Relaxed crystal structures

Cu2MgSiTe4 (I-4), relaxed in r2SCAN+rVV10:
{"group": "I-4", "cell": {"a": 6.029, "c": 12.086}, "sites": [["Cu", "2a", 0, 0, 0], ["Cu", "2c", 0, 0.5, 0.25], ["Mg", "2d", 0, 0.5, 0.75], ["Si", "2b", 0, 0, 0.5], ["Te", "8g", 0.2387, 0.2674, 0.1195]]}
